Relaxed structures from a DFT study of Ru on Ga's site in GaAl7N8 (Cm)

They can include metastable forms and reference structures, such as a clean host or a free molecule. Learned potentials proposed many of the starting structures, and made any amorphous part.

A periodic cell (Al28Ga3N32Ru, charge +2, net moment 1 μB), relaxed in HSE06:
64
Lattice="-5.0094 -6.2314 -5.3961 5.0094 -6.2314 5.3961 -5.0098 -6.2314 5.3975" pbc="T T T"
Al -5.021 -7.793 -2.628
Al -7.512 -9.353 -1.8
N -4.375 -9.346 -1.839
Al -2.483 -9.345 -1.802
N -4.404 -6.231 -1.803
Al -2.493 -6.23 -1.798
Al -2.483 -3.116 -1.802
Ru -9.9 -12.462 0.049
N -6.936 -12.462 0.01
N -1.837 -12.462 0.003
N -6.953 -9.345 0.002
Ga -4.994 -9.344 -0.001
N -1.903 -9.342 0.002
Al -4.999 -6.23 0.011
N -1.944 -6.231 -0.001
N -1.903 -3.119 0.002
Al -7.429 -10.889 0.917
N -4.375 -10.94 0.912
Al -2.49 -10.871 0.93
N 0.602 -10.871 0.894
N -4.387 -7.753 0.928
Al -2.494 -7.781 0.909
N 0.623 -7.82 0.925
Al -2.494 -4.68 0.909
N 0.624 -4.641 0.925
N 0.602 -1.59 0.894
N -6.898 -14.017 2.702
Al -4.988 -14.007 2.699
N -1.889 -14.025 2.707
N -6.898 -10.907 2.701
Al -4.988 -10.917 2.699
N -1.888 -10.899 2.708
Al -5.024 -7.827 2.68
N -1.888 -7.791 2.704
Al 0.016 -7.789 2.703
N -1.888 -4.67 2.704
Al 0.016 -4.672 2.703
Al -0.012 -10.9 2.768
N -4.409 -15.575 3.591
N -4.378 -12.462 3.564
Al -2.487 -12.462 3.606
N -4.408 -9.349 3.591
Al -2.502 -9.339 3.597
N 0.634 -9.346 3.557
N -4.375 -6.231 3.601
Al -2.422 -6.231 3.583
N 0.615 -6.231 3.606
Al 2.515 -6.231 3.562
Al -5.031 -15.508 5.358
Ga -5.008 -12.462 5.396
N -1.892 -12.462 5.4
Al -5.031 -9.416 5.358
N -1.944 -9.347 5.398
Ga 0.015 -9.349 5.395
Al 0.017 -6.231 5.395
Al -2.492 -14.011 6.298
Al -2.492 -10.913 6.298
N 0.622 -10.939 6.324
Al -2.42 -7.804 6.314
N 0.634 -7.752 6.308
Al 2.519 -7.822 6.326
N -1.893 -14.019 8.1
N -1.893 -10.905 8.1
Al -0.014 -10.865 8.076

A periodic cell (Al28Ga3N32Ru, charge +1), relaxed in HSE06:
64
Lattice="-5.0094 -6.2314 -5.3961 5.0094 -6.2314 5.3961 -5.0098 -6.2314 5.3975" pbc="T T T"
Al -5.019 -7.797 -2.652
Al -7.512 -9.351 -1.799
N -4.372 -9.349 -1.834
Al -2.479 -9.345 -1.798
N -4.408 -6.231 -1.803
Al -2.498 -6.231 -1.801
Al -2.479 -3.116 -1.798
Ru -9.87 -12.462 0.002
N -6.955 -12.462 0.007
Al -5.003 -12.462 0.005
N -1.88 -12.462 0.004
N -6.948 -9.342 0.001
Ga -4.996 -9.348 -0.001
N -1.899 -9.344 0.004
Al -4.995 -6.231 0.005
N -1.946 -6.231 0.001
N -1.899 -3.117 0.005
Al -7.465 -10.883 0.922
N -4.381 -10.939 0.918
Al -2.481 -10.895 0.913
N 0.625 -10.845 0.938
N -4.386 -7.758 0.92
Al -2.492 -7.788 0.907
N 0.624 -7.815 0.924
Al -2.492 -4.673 0.907
N 0.624 -4.646 0.925
N 0.625 -1.616 0.938
N -6.892 -14.017 2.707
Al -4.988 -14.011 2.703
N -1.896 -14.025 2.709
N -6.892 -10.907 2.707
Al -4.988 -10.912 2.703
N -1.895 -10.899 2.709
Al -0.01 -10.896 2.744
Al -5.019 -7.82 2.678
N -1.883 -7.793 2.701
Al 0.02 -7.79 2.704
N -1.884 -4.668 2.701
Al 0.02 -4.671 2.704
N -4.373 -6.231 3.532
N -4.409 -15.579 3.598
N -4.376 -12.462 3.566
Al -2.484 -12.462 3.603
N -4.409 -9.345 3.599
Al -2.503 -9.342 3.597
N 0.637 -9.344 3.562
Al -2.442 -6.23 3.573
N 0.607 -6.231 3.608
Al 2.518 -6.23 3.588
Al -5.018 -15.538 5.384
Ga -5.008 -12.462 5.397
N -1.891 -12.462 5.401
Al -5.018 -9.386 5.384
N -1.939 -9.35 5.397
Ga 0.014 -9.344 5.395
Al -2.492 -14.012 6.299
Al -2.492 -10.912 6.299
N 0.624 -10.934 6.316
Al -2.456 -7.809 6.318
N 0.628 -7.753 6.314
Al 2.528 -7.797 6.309
N -1.895 -14.018 8.099
N -1.895 -10.905 8.098
Al -0.009 -10.873 8.074

A periodic cell (Al28Ga3N32Ru, net moment 1 μB), relaxed in HSE06:
64
Lattice="-5.0094 -6.2314 -5.3961 5.0094 -6.2314 5.3961 -5.0098 -6.2314 5.3975" pbc="T T T"
Al -5.025 -7.789 -2.662
N -4.383 -9.353 -1.832
Al -2.489 -9.345 -1.803
N -4.414 -6.229 -1.793
Al -2.51 -6.229 -1.804
Al -2.489 -3.113 -1.803
Ga -5.011 -9.363 -0.011
N -6.964 -9.348 -0.006
N -1.905 -9.349 -0.003
Al -0.007 -9.337 -0.001
Al -5 -6.228 0.003
N -1.96 -6.229 0
Ga -0.011 -6.229 -0.006
N -1.904 -3.108 -0.003
Al -0.007 -3.12 -0.001
Al -7.512 -10.881 0.928
N -4.392 -10.946 0.916
Al -2.476 -10.915 0.898
N -4.397 -7.778 0.887
Al -2.505 -7.797 0.896
N 0.613 -7.811 0.91
Al -2.504 -4.661 0.896
N 0.613 -4.646 0.91
N 0.622 -10.811 0.998
N 0.622 -1.646 0.997
N -6.894 -14.012 2.708
Al -4.994 -14.013 2.702
N -1.911 -14.022 2.709
N -6.893 -10.908 2.708
Al -4.994 -10.908 2.702
N -1.911 -10.897 2.708
Al -0.015 -10.9 2.735
Al -5.028 -7.808 2.651
N -1.885 -7.799 2.686
Al 0.014 -7.791 2.692
N -1.885 -4.659 2.686
Al 0.014 -4.666 2.692
N -4.367 -6.229 3.369
Al -2.482 -6.229 3.532
N -4.42 -15.585 3.593
Al -2.515 -15.583 3.589
N -4.384 -12.46 3.564
Al -2.491 -12.46 3.598
N -4.42 -9.335 3.593
Al -2.515 -9.337 3.589
N 0.626 -9.336 3.565
N 0.592 -6.228 3.596
Al 2.516 -6.229 3.588
Ru -4.817 -6.229 5.327
N -1.899 -12.46 5.397
N -1.954 -9.341 5.39
Ga -0.001 -9.326 5.385
N -1.992 -6.228 5.384
Al -0.016 -6.229 5.391
N 3.111 -6.229 5.376
Al -2.505 -14.014 6.288
Al -2.505 -10.906 6.288
N 0.612 -10.91 6.284
Al -2.503 -7.808 6.324
Al 2.534 -7.774 6.294
N 0.617 -7.743 6.313
Al -0.018 -10.881 8.047
N -1.911 -14.021 8.082
N -1.911 -10.899 8.082

A periodic cell (Al28Ga3N32Ru, charge -1, net moment 4 μB), relaxed in HSE06:
64
Lattice="-5.0094 -6.2314 -5.3961 5.0094 -6.2314 5.3961 -5.0098 -6.2314 5.3975" pbc="T T T"
Al -4.99 -7.793 -2.699
N -4.374 -9.358 -1.825
Al -7.513 -9.347 -1.801
Al -2.482 -9.348 -1.796
N -4.411 -6.229 -1.797
Al -2.51 -6.23 -1.8
Al -2.481 -3.111 -1.795
N -6.888 -12.461 0.003
Al -4.964 -12.461 0.008
N -2.196 -12.461 0.03
N -6.959 -9.342 -0.004
Ga -5.019 -9.349 -0.007
N -1.902 -9.348 0.007
Al -4.996 -6.23 0
N -1.955 -6.229 0.003
N -1.901 -3.11 0.007
Al -7.505 -10.909 0.914
N -4.421 -10.912 0.942
Al -2.531 -10.882 0.928
N -4.39 -7.77 0.894
Al -2.497 -7.794 0.906
N 0.623 -7.803 0.907
Al -2.497 -4.665 0.906
N 0.622 -4.657 0.907
N 0.667 -10.772 0.982
N 0.667 -1.689 0.983
N -6.898 -14.014 2.721
Al -5.009 -14.023 2.715
N -1.892 -14.024 2.709
N -6.898 -10.908 2.722
Al -5.008 -10.901 2.715
N -1.893 -10.897 2.711
Al 0.019 -10.897 2.696
Al -4.99 -7.788 2.682
N -1.871 -7.81 2.69
Al 0.017 -7.797 2.686
Al 0.016 -4.664 2.686
N -1.873 -4.648 2.691
N -4.268 -6.229 3.374
N -4.407 -15.58 3.596
N -4.376 -12.462 3.559
Al -2.476 -12.461 3.595
N -4.407 -9.344 3.595
Al -2.503 -9.342 3.595
N 0.636 -9.334 3.573
Al -2.427 -6.23 3.578
N 0.573 -6.23 3.573
Al 2.482 -6.23 3.593
Al -4.996 -15.587 5.406
Ga -5.012 -12.461 5.393
N -1.895 -12.461 5.399
Al -4.995 -9.335 5.405
N -1.95 -9.35 5.392
Ga -0.009 -9.342 5.389
Al -2.497 -14.017 6.299
Al -2.498 -10.906 6.299
N 0.619 -10.922 6.29
Al -2.496 -7.783 6.309
N 0.587 -7.779 6.339
Al 2.478 -7.808 6.324
N -1.892 -14.013 8.097
N -1.894 -10.91 8.097
Al 0.018 -10.903 8.078
Ru -0.116 -12.462 10.66

A periodic cell (Al28Ga3N32Ru, charge -2, net moment 3 μB), relaxed in HSE06:
64
Lattice="-5.0094 -6.2314 -5.3961 5.0094 -6.2314 5.3961 -5.0098 -6.2314 5.3975" pbc="T T T"
Al -4.985 -7.786 -2.716
N -4.376 -9.355 -1.821
Al -7.514 -9.349 -1.805
Al -2.484 -9.347 -1.801
N -4.41 -6.23 -1.784
Al -2.51 -6.23 -1.798
Al -2.484 -3.113 -1.8
N -6.836 -12.461 0.001
N -6.949 -9.339 -0.015
Ga -5.013 -9.342 -0.003
N -1.901 -9.338 0.004
Al -4.995 -6.23 0.013
N -1.955 -6.23 0.007
N -1.901 -3.122 0.004
Al -7.486 -10.916 0.904
Al -2.508 -10.894 0.907
N -4.397 -7.767 0.907
Al -2.506 -7.792 0.911
N 0.614 -7.809 0.892
Al -2.506 -4.667 0.911
N 0.614 -4.651 0.892
N -4.42 -10.887 0.956
N 0.71 -10.749 1.004
N 0.71 -1.71 1.004
N -6.889 -14.01 2.727
Al -5.003 -14.026 2.716
N -1.891 -14.026 2.708
N -6.889 -10.913 2.727
Al -5.003 -10.896 2.716
N -1.891 -10.896 2.708
Al 0.024 -10.905 2.68
Al -4.99 -7.764 2.718
N -1.874 -7.811 2.69
Al 0.013 -7.802 2.676
Al 0.013 -4.658 2.676
N -1.874 -4.649 2.69
N -4.277 -6.23 3.392
N 0.566 -6.23 3.527
N -4.405 -15.578 3.597
N -4.371 -12.461 3.558
Al -2.472 -12.461 3.587
N -4.405 -9.344 3.597
Al -2.504 -9.342 3.591
N 0.633 -9.335 3.575
Al -2.453 -6.23 3.598
Al 2.488 -6.23 3.572
Al -4.99 -15.62 5.405
Ga -5.011 -12.461 5.391
N -1.897 -12.461 5.396
N -1.94 -9.352 5.382
Al -4.99 -9.303 5.405
Ga -0.004 -9.349 5.393
Al 0.139 -6.23 5.395
N 2.64 -6.23 5.386
Ru 4.783 -6.23 5.368
Al -2.506 -14.025 6.288
Al -2.506 -10.897 6.288
N 0.613 -10.924 6.303
Al -2.477 -7.775 6.3
Al 2.501 -7.796 6.303
N 0.589 -7.804 6.352
N -1.899 -14.024 8.078
N -1.899 -10.899 8.078
Al 0.019 -10.927 8.114

A periodic cell (Al28Ga3N32Ru, charge -3, net moment 2 μB), relaxed in HSE06:
64
Lattice="-5.0094 -6.2314 -5.3961 5.0094 -6.2314 5.3961 -5.0098 -6.2314 5.3975" pbc="T T T"
Al -4.984 -7.76 -2.752
Al -7.514 -9.361 -1.799
N -4.377 -9.34 -1.83
Al -2.487 -9.339 -1.807
N -4.409 -6.23 -1.773
Al -2.509 -6.23 -1.796
Al -2.487 -3.12 -1.807
N -6.76 -12.461 0.003
N -6.937 -9.349 -0.019
Ga -5.004 -9.326 0.001
N -1.912 -9.309 0.001
Al -5.002 -6.23 0.023
N -1.954 -6.23 0.008
N -1.912 -3.15 0.001
Al -7.459 -10.939 0.895
Al -2.484 -10.878 0.912
N -4.403 -7.752 0.932
Al -2.513 -7.78 0.921
N 0.608 -7.829 0.872
Al -2.513 -4.679 0.921
N 0.608 -4.631 0.872
N -4.41 -10.851 0.972
N 0.748 -10.793 0.985
N 0.748 -1.667 0.985
Al 0.025 -10.931 2.644
N -6.878 -14.004 2.731
Al -4.996 -14.037 2.721
N -1.894 -14.038 2.728
N -6.878 -10.918 2.731
Al -4.996 -10.885 2.721
N -1.894 -10.884 2.728
N -1.863 -7.811 2.69
Al 0.022 -7.811 2.663
N -1.863 -4.649 2.69
Al 0.022 -4.649 2.663
Al -4.997 -7.735 2.771
N -4.237 -6.23 3.451
N 0.576 -6.23 3.477
Al 2.517 -6.23 3.545
N -4.403 -15.587 3.604
N -4.368 -12.461 3.555
Al -2.471 -12.461 3.584
N 0.632 -9.351 3.567
N -4.403 -9.336 3.604
Al -2.505 -9.33 3.598
Al -2.423 -6.23 3.624
Al -4.998 -15.677 5.403
Ga -5.01 -12.461 5.391
N -1.906 -12.461 5.395
Ga 0.005 -9.365 5.397
N -1.927 -9.342 5.377
Al -4.998 -9.245 5.403
Al 0.273 -6.23 5.39
N 2.443 -6.23 5.379
Ru 4.488 -6.23 5.371
Al -2.512 -14.042 6.272
Al -2.512 -10.881 6.272
N 0.606 -10.939 6.328
Al -2.449 -7.752 6.291
Al 2.526 -7.813 6.308
N 0.6 -7.839 6.369
N -1.909 -14.042 8.05
N -1.909 -10.881 8.05
Al 0.012 -10.956 8.167

A periodic cell (Al28Ga3N32Ru, charge -5), relaxed in HSE06:
64
Lattice="-5.0094 -6.2314 -5.3961 5.0094 -6.2314 5.3961 -5.0098 -6.2314 5.3975" pbc="T T T"
Al -5.001 -7.761 -2.745
Al -7.521 -9.383 -1.825
N -4.4 -9.328 -1.804
Al -2.521 -9.338 -1.817
Al -2.528 -6.242 -1.785
Al -2.522 -3.146 -1.817
N -4.429 -6.24 -1.749
N -6.721 -12.472 0.026
N -2.611 -12.46 0.028
Al -0.042 -9.524 -0.032
N -6.952 -9.372 -0.049
Ga -5.02 -9.313 0.031
N -1.961 -9.296 0.001
N -1.99 -6.243 0.018
Ga -0.035 -6.237 -0.015
N -1.966 -3.193 -0.001
Al -0.048 -2.937 -0.038
N 0.566 -7.853 0.826
N 0.566 -4.624 0.826
Al -7.472 -10.954 0.886
Al -2.456 -10.9 0.885
N -4.417 -10.841 0.975
N 0.745 -10.78 1.021
N -4.452 -7.75 0.988
Al -2.564 -7.782 0.953
Al -2.564 -4.702 0.953
N 0.761 -1.705 1.03
Al 0.074 -7.835 2.646
Al 0.074 -4.646 2.646
Al -4.996 -14.057 2.709
N -6.881 -14.002 2.734
N -1.9 -14.046 2.715
Al 0.008 -10.952 2.651
N -6.889 -10.945 2.731
Al -5.003 -10.89 2.712
N -1.9 -10.9 2.713
N -1.807 -7.844 2.674
N -1.807 -4.642 2.675
Al -5.096 -7.679 2.97
N -4.036 -6.243 3.411
N -4.386 -12.473 3.544
N 0.585 -6.241 3.47
N -4.401 -15.585 3.595
Al -2.492 -12.473 3.563
N -4.398 -9.365 3.593
N 0.608 -9.386 3.589
Al -2.511 -9.332 3.574
Al -2.279 -6.242 3.618
Al 2.651 -6.241 3.591
Ru 4.595 -6.265 5.119
N -1.934 -9.342 5.348
N -1.942 -12.472 5.375
Ga -0.002 -9.4 5.429
Al 0.354 -6.239 5.395
Al -0.022 -12.472 5.464
Al -2.564 -14.073 6.232
Al -2.565 -10.869 6.234
Al -2.451 -7.762 6.285
Al 2.579 -7.8 6.268
N 0.557 -10.965 6.387
N 0.603 -7.868 6.368
N -2.009 -14.11 7.985
N -2.005 -10.837 7.987
Al -0.084 -11.041 8.361

A periodic cell (Al28Ga3N32Ru, charge -4, net moment 1 μB), relaxed in HSE06:
64
Lattice="-5.0094 -6.2314 -5.3961 5.0094 -6.2314 5.3961 -5.0098 -6.2314 5.3975" pbc="T T T"
Al -5.023 -7.703 -2.797
Al -7.52 -9.371 -1.791
N -4.387 -9.318 -1.845
Al -2.5 -9.336 -1.805
N -4.404 -6.229 -1.759
Al -2.509 -6.231 -1.788
Al -2.504 -3.13 -1.809
Ru -0.511 -12.456 0.006
N -6.927 -9.353 -0.02
Ga -4.991 -9.327 -0.006
N -1.918 -9.317 0.008
Al -5.005 -6.232 0.03
N -1.962 -6.233 0.02
Ga -0.009 -6.225 -0.001
N -1.925 -3.152 0.004
Al -0.007 -2.973 -0.008
Al -7.433 -10.94 0.899
Al -2.429 -10.929 0.927
N -4.414 -7.754 0.941
Al -2.525 -7.79 0.931
N 0.597 -7.835 0.858
Al -2.525 -4.676 0.928
N 0.598 -4.613 0.858
N -4.396 -10.846 0.977
N 0.785 -10.778 0.987
N 0.78 -1.668 0.984
Al -0.017 -10.987 2.597
N -6.867 -14.002 2.741
Al -4.984 -14.04 2.718
N -6.867 -10.926 2.739
Al -4.984 -10.882 2.719
N -1.859 -7.815 2.692
Al 0.027 -7.819 2.657
N -1.859 -4.645 2.689
Al 0.028 -4.639 2.656
N -1.925 -14.048 2.761
N -1.927 -10.872 2.771
Al -5.022 -7.726 2.799
N -4.213 -6.227 3.416
N 0.573 -6.229 3.449
N -4.407 -15.593 3.605
N -4.375 -12.462 3.563
Al -2.482 -12.462 3.597
N 0.619 -9.373 3.551
N -4.407 -9.33 3.605
Al -2.513 -9.319 3.612
Al -2.409 -6.229 3.62
Al 2.552 -6.242 3.552
N 2.386 -6.229 5.348
Al -5.008 -15.701 5.396
N -1.912 -12.461 5.405
Ga 0.017 -9.362 5.389
N -1.919 -9.338 5.384
N -1.732 -6.23 5.396
Al 0.324 -6.23 5.38
Al -2.524 -14.052 6.264
Al -2.522 -10.873 6.27
N 0.597 -10.938 6.33
Al 2.581 -7.769 6.31
Al -2.425 -7.749 6.297
N 0.614 -7.845 6.372
N -1.928 -14.063 8.031
N -1.919 -10.873 8.043
Al -0.001 -10.961 8.178

A periodic cell (Al28Ga3N32Ru, charge -1, net moment 2 μB), relaxed in HSE06:
64
Lattice="-5.0094 -6.2314 -5.3961 5.0094 -6.2314 5.3961 -5.0098 -6.2314 5.3975" pbc="T T T"
Al -5.013 -7.803 -2.673
N -4.381 -9.364 -1.812
Al -2.49 -9.346 -1.799
N -4.416 -6.23 -1.792
Al -2.514 -6.23 -1.805
Al -2.49 -3.114 -1.799
Ga -5.009 -9.365 -0.002
N -6.955 -9.343 -0.007
N -1.907 -9.342 0
Al -0.001 -9.336 0.002
Al -4.996 -6.23 0.01
N -1.967 -6.23 0.001
Ga -0.014 -6.23 -0.008
N -1.907 -3.117 0
Al -0.001 -3.124 0.002
Al -7.536 -10.871 0.929
N -4.394 -10.947 0.923
Al -2.47 -10.917 0.897
N -4.4 -7.783 0.894
Al -2.51 -7.797 0.903
N 0.612 -7.791 0.905
Al -2.51 -4.662 0.903
N 0.612 -4.669 0.905
N 0.645 -10.699 1.032
N 0.645 -1.761 1.032
N -6.891 -14.012 2.713
Al -4.994 -14.013 2.702
N -1.906 -14.025 2.712
N -6.891 -10.91 2.713
Al -4.994 -10.909 2.702
N -1.906 -10.898 2.712
Al -0.004 -10.888 2.723
Al -5.017 -7.795 2.68
N -1.878 -7.801 2.69
Al 0.019 -7.792 2.69
N -1.879 -4.658 2.69
Al 0.019 -4.667 2.69
N -4.344 -6.23 3.33
Al -2.5 -6.23 3.542
N -4.414 -15.572 3.59
Al -2.511 -15.583 3.592
N -4.38 -12.461 3.562
Al -2.483 -12.461 3.597
N -4.414 -9.35 3.59
Al -2.511 -9.339 3.592
N 0.628 -9.327 3.584
N 0.59 -6.23 3.597
Al 2.522 -6.23 3.603
N -1.895 -12.461 5.399
N -1.946 -9.348 5.389
Ga 0 -9.326 5.394
Ru -4.84 -6.23 5.369
N -1.993 -6.23 5.395
Al -0.017 -6.23 5.395
N 3.063 -6.23 5.388
Al -2.508 -14.015 6.292
Al -2.508 -10.907 6.292
N 0.609 -10.908 6.29
Al -2.526 -7.82 6.326
Al 2.539 -7.774 6.293
N 0.615 -7.744 6.319
N -1.911 -14.023 8.086
N -1.911 -10.9 8.086
Al -0.007 -10.895 8.076

A periodic cell (Al28Ga3N32Ru, charge +3, net moment 2 μB), relaxed in DD-RSH-CAM:
64
Lattice="-5.0094 -6.2314 -5.3961 5.0094 -6.2314 5.3961 -5.0098 -6.2314 5.3975" pbc="T T T"
Al -5.038 -7.782 -2.611
N -4.385 -9.339 -1.85
Al -2.495 -9.338 -1.81
N -4.414 -6.23 -1.798
Al -2.503 -6.23 -1.8
Al -2.496 -3.122 -1.81
N -6.916 -12.461 0.002
N -6.966 -9.35 0
Ga -5.002 -9.342 -0.009
N -1.906 -9.338 -0.003
N -1.951 -6.23 -0.006
Ga -0.005 -6.23 -0.003
N -1.906 -3.121 -0.003
Al -7.409 -10.9 0.907
N -4.378 -10.94 0.908
N 0.584 -10.937 0.875
Al -2.512 -10.828 0.945
N -4.395 -7.751 0.929
Al -2.502 -7.771 0.905
N 0.615 -7.829 0.926
Al -2.502 -4.688 0.905
N 0.615 -4.63 0.925
N 0.584 -1.522 0.874
N -6.91 -14.014 2.693
Al -4.998 -13.998 2.697
N -1.898 -14.024 2.704
N -6.91 -10.908 2.693
Al -4.998 -10.925 2.697
N -1.898 -10.899 2.704
Al -5.04 -7.867 2.66
N -1.905 -7.787 2.703
Al 0.005 -7.797 2.697
N -1.905 -4.672 2.703
Al 0.005 -4.663 2.697
Al -0.029 -10.909 2.785
N 0.624 -9.351 3.546
Al 2.485 -6.23 3.507
N -4.416 -15.569 3.591
Al -2.511 -15.584 3.598
N -4.387 -12.461 3.561
Al -2.502 -12.461 3.606
N -4.416 -9.353 3.591
Al -2.511 -9.338 3.598
N -4.416 -6.23 3.641
Al -2.385 -6.23 3.589
N 0.607 -6.23 3.598
Al -5.04 -15.498 5.348
Al -5.04 -9.424 5.348
N -1.905 -12.461 5.399
Al -0.003 -12.461 5.411
N -1.956 -9.341 5.396
Ga 0.007 -9.349 5.387
Ru -4.964 -6.23 5.394
Al 0.025 -6.23 5.392
N 3.193 -6.23 5.396
Al -2.503 -14.015 6.289
Al -2.503 -10.907 6.288
N 0.614 -10.94 6.325
Al 2.498 -7.863 6.341
Al -2.399 -7.791 6.303
N 0.631 -7.751 6.304
N -1.899 -14.02 8.096
N -1.899 -10.902 8.096
Al -0.031 -10.823 8.056

A periodic cell (Al28Ga3N32Ru, charge +2, net moment 1 μB), relaxed in DD-RSH-CAM:
64
Lattice="-5.0094 -6.2314 -5.3961 5.0094 -6.2314 5.3961 -5.0098 -6.2314 5.3975" pbc="T T T"
Al -5.021 -7.792 -2.628
Al -7.513 -9.354 -1.798
N -4.374 -9.345 -1.843
Al -2.483 -9.344 -1.803
N -4.405 -6.231 -1.802
Al -2.494 -6.23 -1.799
Al -2.482 -3.117 -1.803
Ru -9.91 -12.462 0.046
N -6.931 -12.462 0.01
N -1.838 -12.462 0.004
N -6.955 -9.347 0.003
Ga -4.992 -9.344 -0.001
N -1.903 -9.341 0.002
Al -5 -6.23 0.014
N -1.946 -6.231 -0.002
N -1.903 -3.119 0.002
Al -7.429 -10.891 0.915
N -4.374 -10.942 0.913
Al -2.491 -10.869 0.931
N 0.599 -10.879 0.89
N -4.387 -7.752 0.931
Al -2.494 -7.779 0.909
N 0.624 -7.823 0.927
Al -2.494 -4.682 0.909
N 0.624 -4.638 0.927
N 0.599 -1.582 0.89
N -6.898 -14.017 2.699
Al -4.988 -14.006 2.698
N -1.888 -14.026 2.709
N -6.898 -10.907 2.699
Al -4.988 -10.918 2.698
N -1.888 -10.898 2.709
Al -5.023 -7.828 2.681
N -1.888 -7.79 2.704
Al 0.017 -7.791 2.703
N -1.888 -4.671 2.704
Al 0.016 -4.671 2.703
Al -0.012 -10.901 2.768
N -4.409 -15.574 3.591
N -4.376 -12.462 3.561
Al -2.487 -12.462 3.606
N -4.409 -9.35 3.591
Al -2.503 -9.339 3.598
N 0.636 -9.348 3.554
N -4.376 -6.231 3.608
Al -2.421 -6.231 3.585
N 0.617 -6.231 3.606
Al 2.515 -6.23 3.56
Al -5.031 -15.509 5.358
Ga -5.006 -12.462 5.396
N -1.894 -12.462 5.401
Al -5.031 -9.415 5.358
N -1.945 -9.346 5.399
Ga 0.017 -9.349 5.395
Al 0.022 -6.231 5.396
Al -2.493 -14.013 6.299
Al -2.492 -10.911 6.299
N 0.623 -10.941 6.327
Al -2.42 -7.801 6.312
N 0.636 -7.751 6.309
Al 2.519 -7.824 6.328
N -1.892 -14.019 8.1
N -1.892 -10.905 8.1
Al -0.013 -10.864 8.077

A periodic cell (Al28Ga3N32Ru, charge +1), relaxed in DD-RSH-CAM:
64
Lattice="-5.0094 -6.2314 -5.3961 5.0094 -6.2314 5.3961 -5.0098 -6.2314 5.3975" pbc="T T T"
Al -5.016 -7.797 -2.654
Al -7.512 -9.352 -1.798
N -4.371 -9.348 -1.837
Al -2.478 -9.345 -1.799
N -4.408 -6.231 -1.802
Al -2.498 -6.231 -1.801
Al -2.477 -3.116 -1.799
N -6.951 -12.462 0.007
Al -4.999 -12.462 0.006
N -1.89 -12.462 0.004
N -6.95 -9.343 0.002
Ga -4.994 -9.347 -0.001
N -1.897 -9.344 0.005
Al -4.995 -6.231 0.006
N -1.946 -6.231 0
N -1.898 -3.117 0.005
Al -7.467 -10.886 0.919
N -4.381 -10.94 0.919
Al -2.485 -10.893 0.915
N 0.625 -10.854 0.933
N -4.384 -7.756 0.922
Al -2.492 -7.787 0.907
N 0.625 -7.818 0.926
Al -2.492 -4.675 0.906
N 0.625 -4.643 0.926
N 0.624 -1.607 0.933
N -6.893 -14.017 2.705
Al -4.989 -14.01 2.702
N -1.893 -14.026 2.708
N -6.893 -10.907 2.705
Al -4.989 -10.913 2.703
N -1.893 -10.898 2.709
Al -0.006 -10.896 2.742
Al -5.015 -7.819 2.679
N -1.884 -7.792 2.702
Al 0.019 -7.791 2.704
N -1.884 -4.669 2.701
Al 0.019 -4.67 2.704
N -4.373 -6.231 3.541
N -4.409 -15.577 3.598
N -4.374 -12.462 3.563
Al -2.482 -12.462 3.602
N -4.409 -9.347 3.598
Al -2.503 -9.341 3.598
N 0.639 -9.344 3.559
Al -2.443 -6.23 3.576
N 0.607 -6.231 3.606
Al 2.515 -6.23 3.586
Al -5.015 -15.539 5.385
Ga -5.005 -12.462 5.397
N -1.892 -12.462 5.401
Al -5.015 -9.385 5.385
N -1.941 -9.349 5.398
Ga 0.015 -9.345 5.395
Ru -4.887 -6.231 5.398
Al -2.491 -14.013 6.3
Al -2.491 -10.911 6.3
N 0.625 -10.937 6.318
Al -2.458 -7.807 6.316
N 0.628 -7.753 6.315
Al 2.524 -7.799 6.311
N -1.892 -14.018 8.099
N -1.892 -10.906 8.099
Al -0.006 -10.874 8.075

A periodic cell (Al28Ga3N32Ru, net moment 1 μB), relaxed in DD-RSH-CAM:
64
Lattice="-5.0094 -6.2314 -5.3961 5.0094 -6.2314 5.3961 -5.0098 -6.2314 5.3975" pbc="T T T"
Al -5.021 -7.791 -2.665
N -4.38 -9.354 -1.834
Al -2.487 -9.346 -1.804
N -4.414 -6.229 -1.795
Al -2.509 -6.228 -1.804
Al -2.487 -3.112 -1.803
Ga -5.009 -9.361 -0.012
N -6.965 -9.347 -0.006
N -1.903 -9.35 -0.002
Al -0.004 -9.335 0.001
Al -4.999 -6.228 0.001
N -1.96 -6.229 -0.002
Ga -0.007 -6.229 -0.006
N -1.903 -3.107 -0.002
Al -0.003 -3.122 0.001
Al -7.513 -10.88 0.927
N -4.395 -10.945 0.918
Al -2.481 -10.913 0.9
N -4.396 -7.775 0.887
Al -2.504 -7.795 0.895
N 0.615 -7.812 0.913
Al -2.504 -4.662 0.895
N 0.615 -4.646 0.913
N 0.622 -10.814 0.994
N 0.622 -1.643 0.994
N -6.895 -14.013 2.707
Al -4.996 -14.012 2.702
N -1.908 -14.024 2.708
N -6.895 -10.907 2.707
Al -4.995 -10.908 2.702
N -1.908 -10.896 2.708
Al -0.012 -10.898 2.731
Al -5.022 -7.803 2.65
N -1.885 -7.798 2.685
Al 0.014 -7.792 2.692
N -1.885 -4.66 2.686
Al 0.014 -4.666 2.692
N -4.365 -6.228 3.373
Al -2.485 -6.229 3.533
N -4.42 -15.585 3.592
Al -2.515 -15.584 3.589
N -4.382 -12.46 3.561
Al -2.489 -12.46 3.596
N -4.42 -9.335 3.592
Al -2.515 -9.336 3.589
N 0.629 -9.335 3.562
N 0.591 -6.229 3.596
Al 2.514 -6.229 3.588
Ru -4.847 -6.229 5.339
N -1.899 -12.46 5.396
N -1.956 -9.342 5.39
Ga 0 -9.328 5.384
N -1.991 -6.228 5.385
Al -0.013 -6.229 5.393
N 3.096 -6.229 5.379
Al -2.504 -14.014 6.289
Al -2.504 -10.906 6.289
N 0.614 -10.913 6.283
Al -2.503 -7.808 6.323
Al 2.529 -7.775 6.296
N 0.615 -7.744 6.314
Al -0.013 -10.885 8.046
N -1.908 -14.02 8.082
N -1.908 -10.901 8.082
